Relaxed point defects in AlP (P63/mmc)

Each is one defect in a periodic cell, named by the atoms that it adds and removes. Nearby atoms may have rearranged, and its site needn't be the most stable one. Unless it was free, the lattice is the bulk crystal's, which may come from another functional.

One interstitial H atom (Al16HP16), relaxed in r2SCAN with the lattice free:
33
Lattice="0 0 -11.5808 -0.0205 -6.2127 -17.3712 -7.2354 -0.0237 5.7904" pbc="T T T"
Al -0.088 -6.191 -26.033
Al -3.457 -6.101 -23.31
Al -0.028 -6.177 -23.158
P -0.018 -4.108 -21.715
Al -0.028 -6.177 -20.272
Al -3.457 -6.101 -20.12
P -5.435 -5.207 -18.882
P -1.789 -5.103 -18.768
Al -0.088 -6.191 -17.397
Al -3.69 -6.2 -17.335
Al -1.842 -3.06 -17.349
P -3.672 -4.12 -15.925
P -0.025 -4.138 -15.925
Al -3.69 -6.2 -14.515
Al -1.842 -3.06 -14.5
Al -5.46 -3.174 -14.411
P -1.789 -5.103 -13.081
P -0.071 -2.05 -13.079
P -3.665 -2.041 -13.051
P -5.435 -5.207 -12.967
Al -5.478 -3.1 -11.565
Al -1.848 -3.059 -11.587
P -3.632 -4.135 -10.134
P -1.872 -1.01 -10.134
Al -5.478 -3.1 -8.703
Al -1.848 -3.059 -8.682
P -0.071 -2.05 -7.19
P -3.665 -2.041 -7.217
Al -5.46 -3.174 -5.858
P -5.753 -1.229 -4.344
P -1.865 -0.97 -4.344
H -4.606 -0.365 -4.344
P -5.478 -1.029 1.446

One interstitial Li atom (Al36LiP36), relaxed in r2SCAN with the lattice free:
73
Lattice="5.407 9.3652 0 5.407 -9.3652 0 0 0 -11.4677" pbc="T T T"
Al 5.409 -9.359 -11.459
Al 3.612 -6.248 -11.459
Al 7.205 -6.248 -11.459
P 3.602 -4.155 -10.052
P 7.216 -4.155 -10.052
P 1.809 -1.05 -10.052
P 9.008 -1.05 -10.052
P 3.616 2.08 -10.052
P 7.201 2.08 -10.052
P 5.409 -7.285 -9.952
P 5.409 -1.042 -10.043
P 5.409 5.202 -10.006
Al 1.819 -3.114 -8.607
Al 5.409 -3.098 -8.624
Al 8.998 -3.114 -8.607
Al 3.627 -0.013 -8.624
Al 7.19 -0.013 -8.624
Al 5.409 3.103 -8.607
Al 1.871 3.16 -8.615
Al 8.946 3.16 -8.615
Al 5.409 9.286 -8.615
P 5.409 -5.095 -7.172
P 3.611 -2.079 -7.164
P 7.206 -2.079 -7.164
P 1.898 0.985 -7.172
P 5.409 1.034 -7.164
P 8.919 0.985 -7.172
P 3.622 4.17 -7.172
P 7.195 4.17 -7.172
P 5.409 7.265 -7.172
Li 5.409 -7.285 -6.915
Al 1.815 -3.117 -5.729
Al 5.409 -3.1 -5.71
Al 9.002 -3.117 -5.729
Al 3.626 -0.013 -5.71
Al 7.191 -0.013 -5.71
Al 5.409 3.108 -5.729
Al 1.935 3.196 -5.675
Al 8.882 3.196 -5.675
Al 5.409 9.213 -5.675
P 5.409 -7.285 -4.39
P 3.599 -4.146 -4.271
P 7.218 -4.146 -4.271
P 1.815 -1.056 -4.271
P 9.002 -1.056 -4.271
P 5.409 -1.042 -4.284
P 3.625 2.078 -4.271
P 7.192 2.078 -4.271
P 5.409 5.202 -4.325
Al 3.611 -6.247 -2.851
Al 0.002 0.004 -2.851
Al 1.799 3.118 -2.851
Al 5.409 3.136 -2.855
Al 3.62 6.235 -2.855
Al 7.197 6.235 -2.855
Al 5.409 -3.115 -2.846
Al 3.613 -0.005 -2.846
Al 7.204 -0.005 -2.846
P 5.409 -5.22 -1.432
P 3.605 -2.083 -1.429
P 7.212 -2.083 -1.429
P 1.79 1.047 -1.432
P 5.409 1.04 -1.429
P 9.027 1.047 -1.432
P 3.608 4.162 -1.428
P 7.209 4.162 -1.428
P 5.409 7.281 -1.428
Al 5.409 -3.119 -0.007
Al 3.61 -0.003 -0.007
Al 7.207 -0.003 -0.007
Al 5.409 3.131 -0.001
Al 3.615 6.237 -0.001
Al 7.202 6.237 -0.001

One interstitial O atom (Al36OP36), relaxed in r2SCAN with the lattice free:
73
Lattice="5.3841 9.3255 0 5.482 -9.382 0 0 0 -11.4371" pbc="T T T"
Al 5.483 -9.362 -11.434
Al 7.273 -6.272 -11.419
Al 3.658 -6.246 -11.436
Al 9.086 -3.131 -11.419
Al 7.256 -0.013 -11.436
P 7.165 2.102 -10.075
P 7.282 -4.183 -10.008
P 3.683 -4.147 -10.023
P 1.863 -1.055 -10.048
P 5.451 -1.084 -10.023
P 3.627 2.076 -10.009
P 5.418 5.178 -10.009
P 5.456 -7.328 -9.938
P 9.093 -1.029 -9.938
Al 3.618 -6.158 -8.618
Al 5.502 -3.155 -8.565
Al 1.873 -3.138 -8.581
Al 0.177 -0.081 -8.582
Al 3.672 -0.021 -8.581
Al 7.16 -0.022 -8.618
Al 1.812 3.093 -8.57
Al 5.406 3.117 -8.577
Al 3.629 6.241 -8.57
P 5.472 -5.242 -7.144
P 3.679 -2.103 -7.144
P 7.294 -2.086 -7.144
O 10.049 0.436 -7.144
P 1.964 1.005 -7.144
P 5.427 1.022 -7.144
P 8.644 1.247 -7.144
P 7.231 4.147 -7.144
P 3.594 4.163 -7.144
P 5.514 7.153 -7.144
Al 3.618 -6.158 -5.669
Al 5.502 -3.155 -5.722
Al 1.873 -3.138 -5.707
Al 0.177 -0.081 -5.705
Al 3.672 -0.021 -5.707
Al 7.16 -0.022 -5.669
Al 1.812 3.093 -5.717
Al 5.406 3.117 -5.71
Al 3.629 6.241 -5.717
P 5.456 -7.328 -4.349
P 7.282 -4.183 -4.279
P 3.683 -4.147 -4.265
P 5.451 -1.084 -4.265
P 9.093 -1.029 -4.349
P 3.627 2.076 -4.278
P 5.418 5.178 -4.278
P 1.863 -1.055 -4.239
P 7.165 2.102 -4.212
Al 5.483 -9.362 -2.853
Al 7.273 -6.272 -2.868
Al 3.658 -6.246 -2.851
Al 9.086 -3.131 -2.868
Al 7.256 -0.013 -2.851
Al 1.841 -3.13 -2.846
Al 5.487 -3.147 -2.84
Al 3.649 0.002 -2.846
Al 5.396 3.123 -2.832
P 5.474 -5.246 -1.425
P 3.657 -2.09 -1.425
P 7.298 -2.086 -1.425
P 5.428 1.007 -1.425
P 9.048 1.014 -1.425
P 1.815 1.054 -1.425
P 3.582 4.17 -1.425
P 7.244 4.153 -1.425
P 5.397 7.258 -1.425
Al 1.841 -3.13 -0.004
Al 5.487 -3.147 -0.01
Al 3.649 0.002 -0.004
Al 5.396 3.123 -0.018

One interstitial B atom (Al36BP36), relaxed in r2SCAN with the lattice free:
73
Lattice="5.3732 9.3067 0 5.3732 -9.3067 0 0 0 -11.6569" pbc="T T T"
Al 5.375 3.115 -11.646
P 5.375 -7.166 -10.279
P 1.845 -1.051 -10.279
P 8.905 -1.051 -10.279
P 3.587 -4.121 -10.195
P 7.162 -4.121 -10.195
P 5.375 -1.025 -10.195
P 3.589 2.084 -10.208
P 7.161 2.084 -10.208
P 5.375 5.177 -10.208
Al 5.375 -9.294 -9.303
Al 3.586 -6.184 -8.759
Al 7.163 -6.184 -8.759
Al 1.8 -3.09 -8.759
Al 8.949 -3.09 -8.759
Al 3.589 0.007 -8.759
Al 7.161 0.007 -8.759
Al 5.375 -3.089 -8.736
Al 5.375 3.115 -8.75
B 5.375 -9.294 -7.289
P 5.375 -5.162 -7.289
P 3.579 -2.053 -7.289
P 7.17 -2.053 -7.289
P 1.749 1.022 -7.289
P 9 1.022 -7.289
P 5.375 1.055 -7.289
P 3.59 4.146 -7.289
P 7.159 4.146 -7.289
P 5.375 7.302 -7.289
Al 3.586 -6.184 -5.819
Al 7.163 -6.184 -5.819
Al 1.8 -3.09 -5.819
Al 5.375 -3.089 -5.842
Al 8.949 -3.09 -5.819
Al 3.589 0.007 -5.819
Al 7.161 0.007 -5.819
Al 5.375 3.115 -5.828
Al 5.375 -9.294 -5.275
P 3.587 -4.121 -4.383
P 7.162 -4.121 -4.383
P 5.375 -1.025 -4.383
P 3.589 2.084 -4.369
P 7.161 2.084 -4.37
P 5.375 5.177 -4.369
P 5.375 -7.166 -4.298
P 1.845 -1.051 -4.298
P 8.905 -1.051 -4.298
Al 3.562 -6.166 -2.907
Al 1.804 -3.121 -2.907
Al 5.375 -3.089 -2.913
Al 3.617 0.019 -2.907
Al 7.133 0.019 -2.907
Al 1.815 3.141 -2.907
Al 5.375 3.115 -2.932
Al 3.572 6.186 -2.907
Al 5.375 -9.294 -2.747
P 5.375 -5.146 -1.46
P 3.594 -2.061 -1.46
P 7.156 -2.061 -1.46
P 1.833 1.071 -1.46
P 5.375 1.057 -1.46
P 8.916 1.071 -1.46
P 3.592 4.144 -1.46
P 7.157 4.144 -1.46
P 5.375 7.205 -1.46
Al 5.375 -9.294 -0.173
Al 3.562 -6.166 -0.014
Al 1.804 -3.121 -0.014
Al 5.375 -3.089 -0.008
Al 3.617 0.019 -0.014
Al 7.133 0.019 -0.014
Al 1.815 3.141 -0.014
Al 3.572 6.186 -0.014

One interstitial He atom (Al36HeP36), relaxed in r2SCAN with the lattice free:
73
Lattice="5.4121 9.374 0 5.4121 -9.374 0 0 0 -11.4159" pbc="T T T"
Al 1.816 -3.102 -11.404
Al 0.017 0.014 -11.404
Al 3.615 0.014 -11.404
P 5.418 -7.269 -9.996
P 3.622 -4.157 -9.996
P 7.228 -4.15 -9.993
P 5.431 -1.023 -9.996
P 9.025 -1.023 -9.996
P 3.626 2.105 -9.996
P 7.228 2.1 -9.975
P 5.422 5.217 -9.996
P 1.816 -1.025 -9.91
Al 3.626 -6.229 -8.561
Al 7.228 -6.211 -8.562
Al 5.442 -3.119 -8.562
Al 9.014 -3.119 -8.562
Al 3.669 0.045 -8.553
Al 7.228 0.01 -8.561
Al 10.787 0.045 -8.553
Al 5.418 3.145 -8.561
Al 7.228 6.209 -8.553
P 5.427 -5.19 -7.13
P 3.719 -2.124 -7.13
P 7.228 -2.07 -7.13
He 1.816 -1.025 -7.13
P 5.444 1.07 -7.13
P 9.012 1.07 -7.13
P 1.816 1.173 -7.13
P 3.617 4.184 -7.13
P 7.228 4.16 -7.13
P 5.325 7.25 -7.13
Al 3.626 -6.229 -5.7
Al 7.228 -6.211 -5.699
Al 5.442 -3.119 -5.699
Al 9.014 -3.119 -5.699
Al 3.669 0.045 -5.708
Al 7.228 0.01 -5.7
Al 10.787 0.045 -5.708
Al 5.418 3.145 -5.7
Al 7.228 6.209 -5.708
P 1.816 -1.025 -4.351
P 5.418 -7.269 -4.264
P 3.622 -4.157 -4.264
P 7.228 -4.15 -4.267
P 5.431 -1.023 -4.264
P 9.025 -1.023 -4.264
P 3.626 2.105 -4.264
P 7.228 2.1 -4.286
P 5.422 5.217 -4.264
Al 1.816 -3.102 -2.856
Al 0.017 0.014 -2.856
Al 3.615 0.014 -2.856
Al 3.614 -6.236 -2.846
Al 5.423 -3.108 -2.846
Al 7.228 0.023 -2.846
Al 1.816 3.141 -2.846
Al 5.429 3.138 -2.846
Al 3.62 6.266 -2.846
P 5.425 -5.19 -1.422
P 3.609 -2.06 -1.422
P 7.228 -2.068 -1.422
P 1.816 1.045 -1.422
P 5.423 1.058 -1.422
P 9.033 1.058 -1.422
P 3.619 4.183 -1.422
P 7.228 4.184 -1.422
P 5.435 7.314 -1.422
Al 3.614 -6.236 0.001
Al 5.423 -3.108 0.001
Al 7.228 0.023 0.001
Al 1.816 3.141 0.001
Al 5.429 3.138 0.001
Al 3.62 6.266 0.001

One interstitial C atom (Al36CP36), relaxed in r2SCAN with the lattice free:
73
Lattice="-5.3667 -9.4738 0.0001 -10.7333 0 0 0 -0.0001 -11.4818" pbc="T T T"
Al -8.943 -3.248 -11.481
P -12.641 -7.635 -10.05
P -5.245 -7.635 -10.05
P -8.943 -7.4 -10.05
C -14.31 -6.928 -10.05
P -10.758 -4.258 -10.05
P -7.128 -4.258 -10.05
P -3.576 -3.801 -10.05
P -8.943 -1.177 -10.05
P -5.413 -1.003 -10.05
P -1.74 -1.003 -10.05
Al -10.775 -6.379 -8.604
Al -7.111 -6.379 -8.604
Al -3.576 -5.671 -8.564
Al -8.943 -3.248 -8.619
Al -12.443 -3.037 -8.607
Al -5.443 -3.037 -8.607
Al -10.682 -0.073 -8.562
Al -7.204 -0.073 -8.562
Al -3.576 -0.001 -8.611
P -10.73 -8.468 -7.159
P -7.155 -8.468 -7.159
P -8.943 -5.33 -7.192
P -12.479 -5.241 -7.178
P -5.407 -5.241 -7.178
P -10.707 -2.143 -7.152
P -7.179 -2.143 -7.152
P -3.576 -2.091 -7.167
P -14.31 -8.466 -7.079
Al -14.31 -6.375 -5.756
Al -10.714 -6.396 -5.732
Al -7.172 -6.396 -5.732
Al -8.943 -3.252 -5.736
Al -12.519 -3.161 -5.731
Al -5.367 -3.161 -5.731
Al -10.696 -0.052 -5.724
Al -7.19 -0.052 -5.724
Al -3.576 -0.03 -5.74
P -12.517 -7.405 -4.309
P -8.943 -7.408 -4.309
P -5.369 -7.405 -4.309
P -10.745 -4.279 -4.309
P -7.141 -4.279 -4.309
P -3.576 -4.245 -4.309
P -8.943 -1.188 -4.309
P -5.377 -1.08 -4.309
P -1.775 -1.08 -4.309
Al -14.31 -6.375 -2.862
Al -10.714 -6.396 -2.886
Al -7.172 -6.396 -2.886
Al -8.943 -3.252 -2.882
Al -12.519 -3.161 -2.887
Al -5.367 -3.161 -2.887
Al -10.696 -0.052 -2.894
Al -7.19 -0.052 -2.894
Al -3.576 -0.03 -2.878
P -14.31 -8.466 -1.539
P -10.73 -8.468 -1.459
P -7.155 -8.468 -1.459
P -10.707 -2.143 -1.466
P -7.179 -2.143 -1.466
P -3.576 -2.091 -1.451
P -8.943 -5.33 -1.426
P -12.479 -5.241 -1.44
P -5.407 -5.241 -1.44
Al -3.576 -5.671 -0.054
Al -10.682 -0.073 -0.056
Al -7.204 -0.073 -0.056
Al -10.775 -6.379 -0.014
Al -7.111 -6.379 -0.014
Al -12.443 -3.037 -0.011
Al -5.443 -3.037 -0.011
Al -3.576 -0.001 -0.007

One interstitial N atom (Al36NP36), relaxed in r2SCAN with the lattice free:
73
Lattice="5.3801 9.3186 0 5.3801 -9.3186 0 0 0 -11.5705" pbc="T T T"
Al 3.587 -6.206 -11.539
Al 0.002 0.004 -11.539
Al 1.796 3.113 -11.539
P 5.382 -1.029 -10.21
P 5.382 5.183 -10.183
P 5.382 -7.242 -10.107
P 3.555 -4.119 -10.134
P 7.209 -4.119 -10.134
P 1.793 -1.067 -10.134
P 8.971 -1.067 -10.134
P 3.62 2.097 -10.134
P 7.144 2.097 -10.134
Al 5.382 -3.083 -8.728
Al 3.603 -0.003 -8.728
Al 7.16 -0.003 -8.728
Al 1.825 3.129 -8.7
Al 5.382 3.148 -8.686
Al 8.939 3.129 -8.7
Al 3.619 6.201 -8.686
Al 7.144 6.201 -8.686
Al 5.382 9.29 -8.7
P 5.382 -5.102 -7.372
P 1.854 1.007 -7.372
P 8.909 1.007 -7.372
P 3.597 -2.06 -7.275
P 7.166 -2.06 -7.275
P 5.382 1.031 -7.275
P 3.591 4.149 -7.226
P 7.173 4.149 -7.226
P 5.382 7.251 -7.226
Al 5.382 -9.149 -5.885
Al 3.73 -6.288 -5.885
Al 7.034 -6.288 -5.885
Al 1.794 -3.101 -5.818
Al 5.382 -3.082 -5.825
Al 3.604 -0.003 -5.825
Al 7.159 -0.003 -5.825
Al 5.382 3.113 -5.818
Al 3.589 6.218 -5.818
N 5.382 -7.242 -5.265
P 3.617 -4.185 -4.412
P 7.146 -4.185 -4.412
P 1.767 -0.98 -4.412
P 5.382 -1.029 -4.356
P 8.997 -0.98 -4.412
P 3.531 2.077 -4.412
P 7.232 2.077 -4.412
P 5.382 5.183 -4.34
P 5.382 -7.242 -3.582
Al 1.797 -3.099 -2.938
Al 5.382 -3.135 -2.936
Al 8.966 -3.099 -2.938
Al 3.558 0.023 -2.936
Al 7.205 0.023 -2.936
Al 5.382 3.11 -2.938
Al 1.945 3.199 -2.796
Al 8.818 3.199 -2.796
Al 5.382 9.151 -2.796
P 3.582 -2.069 -1.523
P 7.182 -2.069 -1.523
P 5.382 1.049 -1.523
P 3.633 4.173 -1.453
P 7.13 4.173 -1.453
P 5.382 7.202 -1.453
P 5.382 -5.098 -1.332
P 1.858 1.005 -1.332
P 8.905 1.005 -1.332
Al 1.832 -3.079 -0.012
Al 5.382 -3.083 -0.016
Al 8.931 -3.079 -0.012
Al 3.603 -0.002 -0.016
Al 7.16 -0.002 -0.016
Al 5.382 3.069 -0.012
